Relaxed structures from a DFT study of O on C's site at the C core of the basal 30° Shockley partial in SiC (P63mc)

They can include metastable forms and reference structures, such as a clean host or a free molecule. Learned potentials proposed many of the starting structures, and made any amorphous part.

The defect in the dipole's cell (C447OSi448, charge -2), relaxed in r2SCAN:
896
Lattice="19.1785 -20.1684 -0.681 18.2296 20.1684 0.7312 0 0 12.3107" pbc="T T T"
C 15.39 -0.333 0.041
Si 20.818 -2.199 0.128
Si 11.782 0.244 0.066
C 17.265 -17.957 0.195
Si 20.834 -17.333 0.199
C 20.9 -5.354 0.239
Si 19.106 -4.728 0.224
C 13.745 -2.863 0.245
C 19.056 -2.834 0.152
C 24.434 -2.801 0.182
Si 15.485 -2.219 0.171
Si 26.209 -2.137 0.195
C 10.197 -0.484 0.226
C 15.55 -15.434 0.286
C 20.884 -15.441 0.252
Si 19.113 -14.809 0.261
C 19.14 -12.913 0.291
C 24.5 -12.927 0.317
Si 15.584 -12.286 0.324
Si 20.926 -12.291 0.292
C 15.593 -10.404 0.322
C 20.933 -10.398 0.302
Si 17.369 -9.77 0.3
Si 22.715 -9.765 0.323
C 17.364 -7.879 0.28
C 22.708 -7.862 0.316
Si 15.582 -7.257 0.295
Si 20.919 -7.244 0.282
C 15.566 -5.376 0.263
Si 13.781 -4.749 0.302
Si 24.474 -4.697 0.276
C 13.805 -12.902 0.364
C 10.257 -10.388 0.428
C 26.289 -10.406 0.385
Si 12.037 -9.768 0.374
C 12.035 -7.891 0.353
Si 10.255 -7.271 0.413
Si 26.286 -7.215 0.392
C 10.253 -5.409 0.416
C 26.282 -5.301 0.358
Si 10.237 -2.25 0.417
Si 28.072 -9.774 0.452
C 28.068 -7.858 0.477
Si 8.486 -4.765 0.515
Si 29.896 -4.701 0.544
C 31.673 -5.353 0.598
C 8.48 -2.905 0.576
C 29.939 -2.802 0.604
C 3.215 -2.843 0.671
Si 5 -2.216 0.662
Si 31.753 -2.193 0.691
C 5.055 -0.325 0.748
C 31.878 -0.297 0.838
Si 8.672 0.229 0.762
Si 3.319 0.312 0.777
Si 35.418 0.321 0.842
Si 30.142 0.344 0.911
C 3.419 2.204 0.879
C 8.826 2.127 1.022
C 30.201 2.243 1.026
Si 7.051 2.781 0.957
Si 33.738 2.846 0.963
C 7.084 4.687 1.004
Si 5.305 5.334 0.971
Si 7.114 7.852 1.043
Si 28.48 2.974 1.142
Si 10.697 5.282 1.125
Si 32.016 5.377 1.069
C 10.69 7.207 1.124
C 12.503 4.686 1.249
C 28.49 4.829 1.163
Si 26.71 5.424 1.24
C 26.708 7.3 1.232
Si 12.472 7.843 1.203
Si 28.487 7.911 1.173
C 12.465 9.749 1.215
Si 24.929 10.409 1.229
C 24.932 12.288 1.226
Si 12.473 12.919 1.249
C 25 2.254 1.314
Si 12.53 2.779 1.34
C 23.183 4.755 1.32
Si 16.072 5.342 1.321
Si 21.404 5.374 1.34
C 16.052 7.243 1.28
C 21.385 7.266 1.308
Si 17.826 7.873 1.302
Si 23.154 7.901 1.284
C 17.819 9.764 1.292
C 23.151 9.78 1.267
Si 14.248 10.385 1.261
Si 19.597 10.4 1.293
C 14.253 12.288 1.283
C 19.604 12.293 1.303
Si 17.829 12.915 1.311
Si 23.162 12.917 1.273
C 17.852 14.804 1.344
C 23.175 14.795 1.306
Si 16.082 15.437 1.342
Si 21.414 15.435 1.343
Si 25.074 0.353 1.435
C 14.357 2.19 1.409
C 19.708 2.216 1.422
Si 17.914 2.832 1.419
Si 23.224 2.866 1.369
C 17.866 4.724 1.353
C 16.129 17.333 1.404
Si 17.922 17.964 1.423
C 23.346 -0.297 1.522
Si 19.799 0.32 1.526
C 17.995 19.859 1.503
C 12.767 -0.351 1.626
C 18.051 -0.321 1.561
Si 14.479 0.29 1.57
C 19.927 -17.958 1.724
Si 18.166 -17.329 1.742
C 16.391 -2.844 1.718
C 21.734 -2.823 1.69
Si 18.143 -2.209 1.675
Si 23.502 -2.182 1.685
C 18.213 -15.439 1.795
Si 16.445 -14.804 1.824
Si 21.791 -14.814 1.801
C 21.816 -12.914 1.83
Si 18.251 -12.289 1.834
C 18.26 -10.401 1.838
Si 20.039 -9.768 1.837
C 14.702 -7.887 1.843
C 20.032 -7.872 1.822
Si 18.247 -7.251 1.813
C 18.226 -5.364 1.774
C 23.584 -5.335 1.817
Si 16.437 -4.734 1.785
Si 21.783 -4.718 1.771
C 27.208 -2.722 1.815
Si 12.834 -2.23 1.785
C 16.47 -12.912 1.854
Si 12.923 -12.27 1.913
Si 23.607 -12.297 1.853
C 12.928 -10.396 1.905
C 23.61 -10.397 1.869
Si 14.705 -9.77 1.865
Si 25.395 -9.764 1.914
C 25.389 -7.85 1.92
Si 12.922 -7.266 1.879
Si 23.599 -7.232 1.86
C 12.915 -5.399 1.859
Si 11.137 -4.768 1.939
Si 27.192 -4.657 1.903
C 11.119 -2.922 1.933
Si 9.367 -9.762 1.976
C 9.366 -7.889 1.963
Si 7.593 -7.263 2.028
Si 28.967 -7.228 2.034
C 7.598 -5.397 2.056
C 28.976 -5.32 2.051
Si 5.841 -4.741 2.115
Si 7.642 -2.226 2.149
Si 29.051 -2.16 2.144
Si 32.582 -4.724 2.161
C 5.857 -2.858 2.178
C 32.631 -2.826 2.229
Si 2.352 -2.206 2.225
Si 34.431 -2.202 2.27
C 2.417 -0.312 2.303
C 7.675 -0.349 2.258
Si 0.667 0.318 2.322
Si 5.971 0.293 2.304
Si 27.635 0.551 2.347
C 34.517 -0.306 2.369
Si 32.761 0.329 2.404
Si 4.339 2.824 2.439
C 29.273 -0.293 2.455
C 6.102 2.186 2.457
C 32.842 2.22 2.497
C 4.386 4.719 2.493
Si 9.79 2.705 2.626
Si 31.091 2.863 2.567
C 9.793 4.645 2.631
C 31.124 4.751 2.614
Si 8.005 5.299 2.565
C 8.008 7.22 2.588
C 27.62 2.37 2.704
Si 29.369 5.422 2.694
C 29.376 7.298 2.703
Si 9.794 7.84 2.654
C 9.788 9.752 2.68
Si 11.57 10.386 2.745
Si 25.852 2.92 2.823
C 25.828 4.793 2.797
Si 13.391 5.32 2.796
Si 24.054 5.4 2.843
C 13.376 7.229 2.759
C 18.722 7.255 2.848
C 24.044 7.285 2.82
Si 15.152 7.86 2.808
Si 20.493 7.886 2.845
Si 25.818 7.911 2.777
C 15.145 9.757 2.806
C 20.487 9.771 2.83
C 25.817 9.783 2.76
Si 16.925 10.392 2.829
Si 22.264 10.408 2.811
C 11.57 12.297 2.772
C 16.932 12.29 2.844
C 22.27 12.294 2.815
Si 15.153 12.913 2.832
Si 20.498 12.918 2.843
C 11.631 2.156 2.868
C 22.358 2.231 2.926
Si 15.236 2.816 2.942
Si 20.576 2.847 2.947
C 15.192 4.712 2.863
C 20.528 4.737 2.89
Si 18.743 5.359 2.885
C 15.178 14.806 2.865
C 20.518 14.803 2.876
Si 18.752 15.437 2.893
C 26.056 -0.247 2.988
Si 22.445 0.336 3.04
C 17.043 2.206 2.97
C 18.794 17.33 2.951
C 15.409 -0.331 3.128
C 20.702 -0.311 3.083
Si 11.783 0.246 3.139
Si 17.145 0.309 3.086
C 19.053 -2.834 3.228
Si 15.484 -2.216 3.249
Si 20.814 -2.199 3.206
C 17.266 -17.956 3.272
Si 20.834 -17.333 3.277
C 20.883 -15.44 3.33
Si 19.113 -14.809 3.339
C 15.565 -5.375 3.34
C 20.898 -5.354 3.317
Si 19.104 -4.728 3.301
C 13.745 -2.862 3.323
C 24.45 -2.788 3.258
Si 26.236 -2.118 3.279
C 15.551 -15.434 3.363
C 13.806 -12.902 3.441
C 19.139 -12.913 3.369
C 24.499 -12.925 3.394
Si 15.585 -12.286 3.401
Si 20.925 -12.29 3.37
C 15.593 -10.403 3.4
C 20.932 -10.398 3.38
Si 17.369 -9.77 3.378
Si 22.715 -9.765 3.401
C 12.035 -7.89 3.43
C 17.364 -7.879 3.358
C 22.707 -7.863 3.394
Si 15.582 -7.256 3.372
Si 20.919 -7.244 3.36
C 26.284 -5.301 3.434
Si 13.779 -4.745 3.376
Si 24.48 -4.691 3.353
C 10.221 -0.481 3.439
C 10.257 -10.386 3.505
C 26.288 -10.405 3.463
Si 12.037 -9.766 3.451
Si 28.072 -9.774 3.529
Si 10.256 -7.267 3.49
Si 26.287 -7.215 3.469
C 10.254 -5.407 3.495
Si 10.243 -2.248 3.499
C 28.068 -7.858 3.554
Si 8.487 -4.761 3.589
Si 29.894 -4.702 3.626
C 31.672 -5.353 3.676
C 8.481 -2.902 3.652
C 3.217 -2.842 3.75
C 29.935 -2.804 3.694
Si 5.003 -2.213 3.737
Si 31.748 -2.188 3.776
C 5.057 -0.322 3.828
Si 8.668 0.232 3.818
C 31.858 -0.294 3.935
Si 3.322 0.313 3.856
Si 35.422 0.321 3.919
Si 30.101 0.352 4.006
C 3.418 2.205 3.957
Si 7.048 2.785 4.029
Si 33.739 2.847 4.04
Si 5.303 5.337 4.047
C 8.821 2.133 4.096
C 30.204 2.241 4.11
C 7.081 4.691 4.08
Si 32.017 5.377 4.147
Si 7.113 7.854 4.12
Si 28.474 2.93 4.228
C 28.485 4.805 4.244
Si 10.697 5.285 4.2
C 10.69 7.209 4.202
C 12.502 4.686 4.327
Si 26.712 5.419 4.318
C 26.709 7.298 4.309
Si 12.472 7.844 4.283
Si 28.487 7.913 4.25
C 12.465 9.75 4.294
C 23.151 9.779 4.345
Si 14.248 10.385 4.339
Si 24.929 10.409 4.307
C 24.931 12.286 4.305
Si 12.473 12.919 4.326
C 24.999 2.263 4.388
Si 12.526 2.778 4.407
Si 23.224 2.867 4.444
C 17.866 4.725 4.432
C 23.183 4.755 4.397
Si 16.073 5.343 4.4
Si 21.404 5.374 4.417
C 16.053 7.244 4.359
C 21.385 7.266 4.385
Si 17.826 7.874 4.38
Si 23.154 7.901 4.361
C 17.819 9.764 4.37
Si 19.597 10.4 4.371
C 14.253 12.289 4.361
C 19.604 12.293 4.381
Si 17.829 12.915 4.389
Si 23.163 12.917 4.351
C 17.853 14.804 4.421
C 23.176 14.796 4.384
Si 16.083 15.437 4.419
Si 21.415 15.436 4.42
Si 25.113 0.371 4.495
C 14.356 2.19 4.486
C 19.709 2.216 4.502
Si 17.915 2.833 4.498
C 16.131 17.333 4.481
Si 17.923 17.964 4.5
C 18.056 -0.321 4.643
C 23.364 -0.288 4.582
Si 14.485 0.289 4.648
Si 19.801 0.32 4.606
C 17.999 19.859 4.58
C 12.776 -0.352 4.711
C 19.928 -17.959 4.803
Si 18.166 -17.33 4.82
Si 21.785 -4.717 4.848
C 16.393 -2.845 4.796
C 21.736 -2.82 4.764
Si 18.145 -2.209 4.754
Si 23.505 -2.174 4.757
C 18.213 -15.439 4.873
Si 16.445 -14.805 4.903
Si 21.791 -14.814 4.878
C 16.47 -12.912 4.932
C 21.816 -12.914 4.908
Si 18.251 -12.289 4.912
Si 23.607 -12.297 4.93
C 18.26 -10.402 4.916
C 23.61 -10.397 4.947
Si 14.705 -9.77 4.942
Si 20.039 -9.768 4.915
C 14.702 -7.887 4.92
C 20.032 -7.872 4.9
Si 18.247 -7.251 4.891
Si 23.599 -7.232 4.936
C 12.914 -5.399 4.936
C 18.227 -5.365 4.852
C 23.585 -5.336 4.891
Si 16.438 -4.735 4.862
C 27.198 -2.732 4.896
Si 12.837 -2.229 4.861
Si 12.924 -12.27 4.99
C 12.929 -10.395 4.983
Si 25.395 -9.764 4.992
C 9.367 -7.888 5.041
C 25.39 -7.849 4.997
Si 12.922 -7.265 4.956
Si 11.137 -4.766 5.018
Si 27.189 -4.66 4.981
C 11.12 -2.919 5.029
Si 9.367 -9.762 5.053
Si 7.594 -7.262 5.105
Si 28.966 -7.23 5.112
C 7.599 -5.395 5.134
C 28.974 -5.324 5.13
Si 5.842 -4.74 5.191
Si 32.584 -4.726 5.238
Si 7.645 -2.225 5.218
Si 29.022 -2.149 5.223
C 5.861 -2.857 5.256
C 32.636 -2.829 5.305
Si 2.354 -2.206 5.303
Si 34.434 -2.202 5.346
C 7.685 -0.346 5.338
C 2.424 -0.312 5.385
C 34.524 -0.306 5.444
Si 0.671 0.318 5.403
Si 5.978 0.294 5.38
C 29.161 -0.263 5.516
Si 32.773 0.331 5.473
C 6.102 2.188 5.534
Si 4.339 2.824 5.515
C 32.846 2.221 5.574
Si 31.095 2.865 5.641
C 4.386 4.719 5.57
Si 8.003 5.301 5.64
Si 9.783 2.709 5.691
C 9.792 4.646 5.707
C 31.125 4.753 5.691
C 8.007 7.22 5.665
Si 9.794 7.84 5.732
C 27.591 2.374 5.778
Si 29.371 5.425 5.763
C 13.374 7.224 5.839
C 29.377 7.299 5.777
C 9.788 9.752 5.758
C 25.817 9.783 5.838
Si 11.57 10.386 5.823
C 11.624 2.151 5.938
Si 25.837 2.931 5.898
C 15.191 4.71 5.942
C 25.822 4.8 5.876
Si 13.388 5.314 5.874
Si 24.051 5.404 5.921
C 18.723 7.255 5.926
C 24.043 7.287 5.898
Si 15.152 7.859 5.887
Si 20.494 7.886 5.923
Si 25.818 7.911 5.854
C 15.144 9.756 5.884
C 20.487 9.772 5.908
Si 16.925 10.392 5.907
Si 22.264 10.408 5.889
C 11.57 12.297 5.85
C 16.932 12.289 5.922
C 22.27 12.294 5.893
Si 15.154 12.912 5.91
Si 20.499 12.918 5.921
C 15.179 14.805 5.942
C 25.949 -0.284 6.044
C 17.041 2.205 6.048
C 22.363 2.231 6.004
Si 15.233 2.814 6.018
Si 20.579 2.847 6.025
C 20.53 4.737 5.968
Si 18.745 5.359 5.963
C 20.518 14.804 5.954
Si 18.753 15.437 5.971
C 18.795 17.331 6.03
Si 22.458 0.336 6.11
Si 27.59 0.555 6.141
C 15.412 -0.334 6.208
C 20.712 -0.311 6.16
Si 11.779 0.245 6.202
Si 17.148 0.308 6.165
C 19.057 -2.834 6.306
C 24.434 -2.8 6.337
Si 15.49 -2.219 6.327
Si 20.818 -2.199 6.283
Si 26.208 -2.137 6.35
C 17.266 -17.957 6.35
Si 20.837 -17.334 6.355
C 15.55 -15.434 6.442
C 20.885 -15.442 6.408
Si 19.114 -14.81 6.417
C 19.14 -12.913 6.447
Si 20.926 -12.291 6.448
C 17.364 -7.88 6.436
Si 15.583 -7.257 6.449
Si 20.919 -7.244 6.437
C 15.567 -5.377 6.418
C 20.9 -5.354 6.394
Si 19.106 -4.728 6.379
Si 24.474 -4.697 6.431
C 13.75 -2.868 6.4
C 13.805 -12.902 6.519
C 24.499 -12.926 6.471
Si 15.584 -12.286 6.479
C 15.593 -10.403 6.477
C 20.933 -10.399 6.458
C 26.288 -10.406 6.541
Si 12.037 -9.767 6.529
Si 17.369 -9.77 6.455
Si 22.715 -9.765 6.48
C 12.035 -7.889 6.508
C 22.708 -7.862 6.472
Si 26.286 -7.215 6.547
C 26.282 -5.301 6.513
Si 13.783 -4.75 6.451
C 10.258 -10.387 6.583
Si 28.072 -9.774 6.607
C 28.067 -7.858 6.633
Si 10.256 -7.268 6.568
C 10.255 -5.404 6.576
Si 10.246 -2.243 6.587
Si 8.488 -4.762 6.663
Si 29.896 -4.701 6.699
C 8.486 -2.898 6.728
C 10.246 -0.467 6.667
C 31.673 -5.353 6.753
C 3.221 -2.841 6.829
C 29.939 -2.803 6.759
Si 5.008 -2.215 6.814
Si 31.753 -2.193 6.846
C 5.08 -0.323 6.915
Si 8.666 0.246 6.884
Si 3.333 0.311 6.939
C 31.878 -0.297 6.994
Si 35.418 0.321 6.998
C 3.423 2.203 7.036
Si 30.141 0.345 7.066
Si 7.044 2.79 7.102
Si 33.738 2.846 7.118
Si 5.302 5.337 7.124
C 8.816 2.14 7.168
C 30.201 2.243 7.181
C 7.081 4.691 7.157
Si 32.016 5.377 7.225
Si 7.113 7.853 7.198
Si 28.479 2.974 7.297
C 28.49 4.829 7.318
Si 10.695 5.28 7.276
C 10.69 7.204 7.281
Si 28.488 7.911 7.328
C 12.497 4.67 7.409
Si 26.71 5.424 7.395
C 16.053 7.243 7.437
C 26.708 7.301 7.387
Si 12.471 7.843 7.36
Si 23.155 7.901 7.439
C 12.465 9.749 7.371
C 17.819 9.764 7.448
C 23.151 9.78 7.423
Si 14.248 10.385 7.417
Si 19.597 10.4 7.449
Si 24.929 10.409 7.385
C 14.253 12.288 7.438
C 24.932 12.288 7.383
Si 12.473 12.919 7.404
Si 23.163 12.918 7.429
C 25 2.254 7.469
Si 12.519 2.759 7.478
Si 23.224 2.866 7.524
C 17.867 4.725 7.509
C 23.184 4.755 7.475
Si 16.074 5.343 7.478
Si 21.404 5.374 7.495
C 21.385 7.266 7.463
Si 17.827 7.874 7.458
C 19.604 12.293 7.458
Si 17.829 12.915 7.466
C 17.852 14.804 7.499
C 23.177 14.797 7.462
Si 16.082 15.437 7.497
Si 21.416 15.436 7.498
Si 25.074 0.354 7.59
C 14.35 2.182 7.564
C 19.709 2.216 7.579
Si 17.916 2.833 7.575
C 16.13 17.333 7.559
Si 17.922 17.964 7.578
C 18.059 -0.321 7.721
C 23.346 -0.297 7.678
Si 14.498 0.284 7.727
Si 19.804 0.32 7.684
C 17.995 19.859 7.658
C 21.734 -2.823 7.845
Si 18.148 -2.209 7.831
Si 23.502 -2.182 7.841
C 12.779 -0.373 7.785
C 19.928 -17.959 7.88
Si 18.166 -17.329 7.897
C 18.228 -5.365 7.93
Si 16.44 -4.736 7.939
Si 21.783 -4.718 7.927
C 16.397 -2.846 7.874
Si 12.862 -2.247 7.938
C 18.213 -15.439 7.951
Si 16.446 -14.804 7.98
Si 21.793 -14.816 7.957
C 16.47 -12.912 8.01
C 21.818 -12.916 7.986
Si 18.252 -12.289 7.99
Si 23.609 -12.3 8.009
C 18.26 -10.402 7.994
C 23.611 -10.399 8.026
Si 14.705 -9.77 8.02
Si 20.039 -9.768 7.993
C 14.702 -7.887 7.998
C 20.032 -7.872 7.978
Si 12.922 -7.268 8.034
Si 18.248 -7.251 7.968
Si 23.599 -7.232 8.015
C 12.916 -5.397 8.015
C 23.584 -5.336 7.972
C 27.207 -2.722 7.97
Si 12.923 -12.27 8.068
C 12.928 -10.395 8.06
Si 9.366 -9.763 8.13
Si 25.395 -9.765 8.07
C 9.366 -7.889 8.118
C 25.389 -7.85 8.075
Si 11.14 -4.779 8.098
Si 27.192 -4.657 8.058
C 11.125 -2.911 8.116
Si 7.594 -7.262 8.183
Si 28.966 -7.228 8.189
C 7.6 -5.389 8.212
C 28.976 -5.32 8.207
Si 5.841 -4.741 8.27
Si 32.582 -4.725 8.316
C 5.865 -2.855 8.336
Si 7.646 -2.233 8.287
Si 29.051 -2.16 8.299
C 32.63 -2.826 8.385
Si 2.352 -2.206 8.379
Si 34.43 -2.202 8.425
C 7.742 -0.35 8.441
C 2.419 -0.312 8.457
C 34.516 -0.306 8.524
Si 0.668 0.318 8.477
Si 5.996 0.289 8.472
Si 27.635 0.551 8.502
C 29.273 -0.293 8.61
Si 32.76 0.329 8.559
C 6.113 2.179 8.613
Si 4.342 2.82 8.595
C 4.391 4.715 8.648
C 32.842 2.22 8.652
Si 31.091 2.863 8.722
Si 8.003 5.296 8.718
C 8.008 7.215 8.743
Si 9.775 2.71 8.758
C 9.792 4.636 8.787
C 31.124 4.751 8.77
Si 29.369 5.422 8.849
Si 9.794 7.838 8.81
C 9.787 9.75 8.836
C 27.62 2.37 8.86
Si 13.389 5.313 8.949
C 13.375 7.223 8.914
C 29.376 7.298 8.858
Si 25.818 7.91 8.932
C 25.817 9.782 8.915
Si 11.569 10.386 8.901
C 11.57 12.297 8.928
C 11.596 2.099 9.022
Si 25.852 2.92 8.979
C 15.191 4.708 9.018
C 20.529 4.737 9.045
C 25.828 4.793 8.952
Si 18.744 5.359 9.041
Si 24.054 5.4 8.998
C 18.723 7.255 9.003
C 24.044 7.285 8.976
Si 15.152 7.859 8.963
Si 20.494 7.886 9
C 15.144 9.755 8.961
C 20.487 9.772 8.986
Si 16.925 10.391 8.984
Si 22.264 10.408 8.966
C 16.932 12.29 9
C 22.269 12.294 8.97
Si 15.153 12.912 8.987
Si 20.498 12.918 8.998
C 15.177 14.806 9.02
C 20.518 14.803 9.031
Si 18.752 15.437 9.048
C 26.056 -0.247 9.144
C 17.04 2.205 9.125
C 22.359 2.231 9.082
Si 15.232 2.813 9.095
Si 20.577 2.848 9.103
C 18.794 17.33 9.106
C 20.705 -0.311 9.241
Si 11.814 0.223 9.25
Si 17.15 0.308 9.244
Si 22.447 0.336 9.197
C 15.413 -0.334 9.286
C 17.266 -17.956 9.426
Si 20.835 -17.334 9.433
C 19.055 -2.835 9.385
C 24.45 -2.788 9.414
Si 15.496 -2.221 9.406
Si 20.816 -2.199 9.362
Si 26.236 -2.118 9.434
C 15.55 -15.434 9.518
C 20.885 -15.442 9.485
Si 19.113 -14.809 9.495
C 19.14 -12.913 9.524
C 24.504 -12.933 9.549
Si 20.926 -12.292 9.525
C 20.933 -10.399 9.535
Si 17.37 -9.771 9.533
C 17.365 -7.88 9.513
C 22.707 -7.864 9.55
Si 15.584 -7.258 9.527
Si 20.919 -7.245 9.515
C 15.569 -5.378 9.496
C 20.899 -5.354 9.472
Si 13.786 -4.753 9.533
Si 19.105 -4.728 9.457
Si 24.48 -4.691 9.509
C 13.756 -2.87 9.48
C 13.805 -12.903 9.596
Si 15.585 -12.286 9.556
C 15.593 -10.403 9.555
C 26.289 -10.407 9.618
Si 12.037 -9.768 9.606
Si 22.715 -9.766 9.557
C 12.035 -7.89 9.586
Si 10.254 -7.275 9.645
Si 26.286 -7.215 9.624
C 26.284 -5.301 9.589
O 10.238 -0.569 9.621
C 10.257 -10.386 9.66
Si 28.072 -9.775 9.684
C 28.068 -7.858 9.709
C 10.253 -5.41 9.651
Si 8.488 -4.768 9.745
Si 10.259 -2.351 9.669
C 31.672 -5.353 9.831
Si 29.894 -4.702 9.782
C 8.495 -2.877 9.807
C 29.935 -2.804 9.849
C 3.217 -2.843 9.904
Si 5.001 -2.214 9.892
Si 31.748 -2.188 9.931
C 5.059 -0.323 9.979
Si 8.643 0.211 10.023
Si 3.321 0.312 10.009
C 31.858 -0.294 10.09
Si 35.42 0.321 10.073
C 3.421 2.204 10.113
Si 30.101 0.353 10.161
C 8.864 2.077 10.248
Si 7.052 2.765 10.186
Si 33.738 2.847 10.195
C 7.096 4.671 10.237
Si 5.308 5.327 10.203
C 30.203 2.241 10.265
Si 32.017 5.377 10.302
Si 7.115 7.851 10.277
Si 28.474 2.93 10.384
C 28.486 4.805 10.399
Si 10.695 5.279 10.357
C 10.69 7.203 10.358
Si 12.471 7.843 10.436
Si 28.487 7.913 10.405
C 12.465 9.749 10.448
C 25 2.263 10.543
C 12.497 4.671 10.474
Si 26.712 5.419 10.473
C 16.053 7.242 10.513
C 21.385 7.266 10.541
C 26.709 7.297 10.464
Si 17.827 7.873 10.535
Si 23.154 7.901 10.516
C 17.818 9.764 10.525
C 23.151 9.78 10.5
Si 14.248 10.384 10.494
Si 19.597 10.4 10.526
Si 24.929 10.409 10.462
C 14.253 12.288 10.516
C 19.604 12.293 10.536
C 24.931 12.288 10.459
Si 12.472 12.919 10.482
Si 17.829 12.914 10.544
Si 23.162 12.917 10.506
C 23.175 14.796 10.538
C 14.346 2.183 10.637
Si 12.519 2.766 10.572
Si 23.224 2.867 10.599
C 17.866 4.725 10.587
C 23.183 4.755 10.552
Si 16.073 5.342 10.555
Si 21.404 5.374 10.572
C 17.852 14.804 10.576
Si 16.082 15.437 10.574
Si 21.413 15.435 10.575
C 16.13 17.332 10.636
C 23.365 -0.288 10.739
Si 25.113 0.37 10.651
C 19.708 2.216 10.656
Si 17.915 2.833 10.653
Si 17.922 17.964 10.655
C 17.996 19.859 10.733
C 12.721 -0.364 10.83
C 18.056 -0.322 10.8
Si 14.469 0.284 10.788
Si 19.802 0.319 10.763
C 21.737 -2.82 10.92
Si 18.147 -2.209 10.91
Si 23.506 -2.174 10.913
C 19.926 -17.959 10.957
Si 18.165 -17.329 10.975
C 18.212 -15.439 11.028
Si 21.793 -14.816 11.034
Si 18.247 -7.251 11.046
C 18.228 -5.365 11.008
C 23.585 -5.336 11.047
Si 16.439 -4.736 11.019
Si 21.785 -4.717 11.003
C 16.396 -2.846 10.954
Si 12.85 -2.247 11.014
Si 16.445 -14.804 11.058
C 16.469 -12.912 11.087
C 21.818 -12.916 11.063
Si 12.924 -12.27 11.145
Si 18.251 -12.289 11.068
Si 23.609 -12.3 11.086
C 12.929 -10.395 11.138
C 18.26 -10.402 11.072
C 23.611 -10.399 11.102
Si 14.705 -9.771 11.098
Si 20.039 -9.768 11.071
Si 25.396 -9.765 11.147
C 14.703 -7.888 11.076
C 20.032 -7.873 11.056
Si 12.923 -7.27 11.113
Si 23.599 -7.232 11.091
C 12.917 -5.402 11.093
Si 27.189 -4.66 11.137
C 27.199 -2.732 11.051
Si 9.366 -9.764 11.209
C 9.365 -7.89 11.196
C 25.39 -7.849 11.153
Si 11.141 -4.787 11.175
C 11.129 -2.928 11.169
Si 7.593 -7.262 11.259
Si 28.966 -7.23 11.267
C 7.598 -5.39 11.286
C 28.974 -5.324 11.285
Si 5.837 -4.743 11.348
Si 32.584 -4.726 11.393
C 5.856 -2.86 11.409
Si 7.634 -2.237 11.394
Si 29.022 -2.149 11.378
C 32.635 -2.829 11.46
Si 2.351 -2.206 11.457
Si 34.433 -2.202 11.501
C 7.676 -0.36 11.496
C 2.416 -0.312 11.534
Si 5.96 0.29 11.537
C 34.524 -0.307 11.599
Si 0.666 0.318 11.555
Si 32.773 0.331 11.628
C 29.161 -0.263 11.671
C 6.108 2.18 11.691
C 32.846 2.221 11.73
Si 4.341 2.822 11.672
C 4.39 4.716 11.726
Si 31.095 2.865 11.796
C 31.125 4.753 11.846
Si 8.008 5.294 11.801
C 8.009 7.215 11.821
C 27.591 2.374 11.933
Si 9.803 2.699 11.871
C 9.794 4.635 11.863
Si 29.371 5.425 11.918
C 29.377 7.299 11.933
Si 9.794 7.839 11.888
C 9.787 9.751 11.913
C 25.822 4.8 12.032
Si 13.388 5.314 12.026
C 13.374 7.223 11.989
Si 15.152 7.858 12.04
Si 25.818 7.91 12.009
C 15.144 9.755 12.039
C 25.817 9.782 11.992
Si 11.57 10.386 11.978
Si 22.264 10.407 12.044
C 11.57 12.297 12.005
C 22.269 12.294 12.048
C 11.637 2.151 12.108
Si 25.837 2.931 12.053
C 15.19 4.708 12.093
C 20.53 4.736 12.123
Si 18.744 5.359 12.118
Si 24.051 5.404 12.076
C 18.722 7.255 12.081
C 24.043 7.287 12.053
Si 20.494 7.886 12.078
C 20.487 9.771 12.063
Si 16.925 10.391 12.062
C 16.932 12.289 12.077
Si 15.154 12.912 12.065
Si 20.498 12.918 12.076
C 15.179 14.805 12.097
C 20.517 14.803 12.109
Si 18.751 15.437 12.125
C 25.949 -0.284 12.2
C 17.038 2.205 12.2
C 22.362 2.231 12.159
Si 15.23 2.813 12.173
Si 20.578 2.847 12.18
C 18.793 17.331 12.184
C 20.711 -0.311 12.316
Si 17.136 0.308 12.314
Si 22.458 0.336 12.266
Si 27.59 0.555 12.296
